Relaxed structures: Fm-3m Ir(110) on F-43m GaP(110)

2 cells of Ir(110) on 1 of GaP(110), with [001] along [1-10]; the film is strained by +0.3% and +0.3% in the plane and +0.0% along its normal. The learned potential PET-MAD placed the film on the substrate, for up to three pairs of terminations. DFT then relaxed up to 6 Å on each side of the interface, with the rest of the substrate held and the rest of the film rigid, and the same atoms of each slab alone.

The strained slab of Fm-3m Ir(110) alone (Ir18), relaxed in r2SCAN+rVV10:
18
Lattice="3.8427 0 0 0 5.4344 0 0 0 24" pbc="T T F"
Ir 1.917 2.315 6.723
Ir 1.917 5.033 6.723
Ir 3.839 0.957 7.908
Ir 3.839 3.674 7.908
Ir 1.918 2.316 9.319
Ir 1.918 5.033 9.319
Ir 3.839 0.957 10.655
Ir 3.839 3.674 10.655
Ir 1.917 2.316 12.007
Ir 1.917 5.033 12.007
Ir 3.839 0.957 13.324
Ir 3.839 3.674 13.324
Ir 1.92 2.315 14.702
Ir 1.92 5.032 14.702
Ir 0 0.957 16.101
Ir 0 3.674 16.101
Ir 1.922 2.316 17.294
Ir 1.922 5.033 17.294
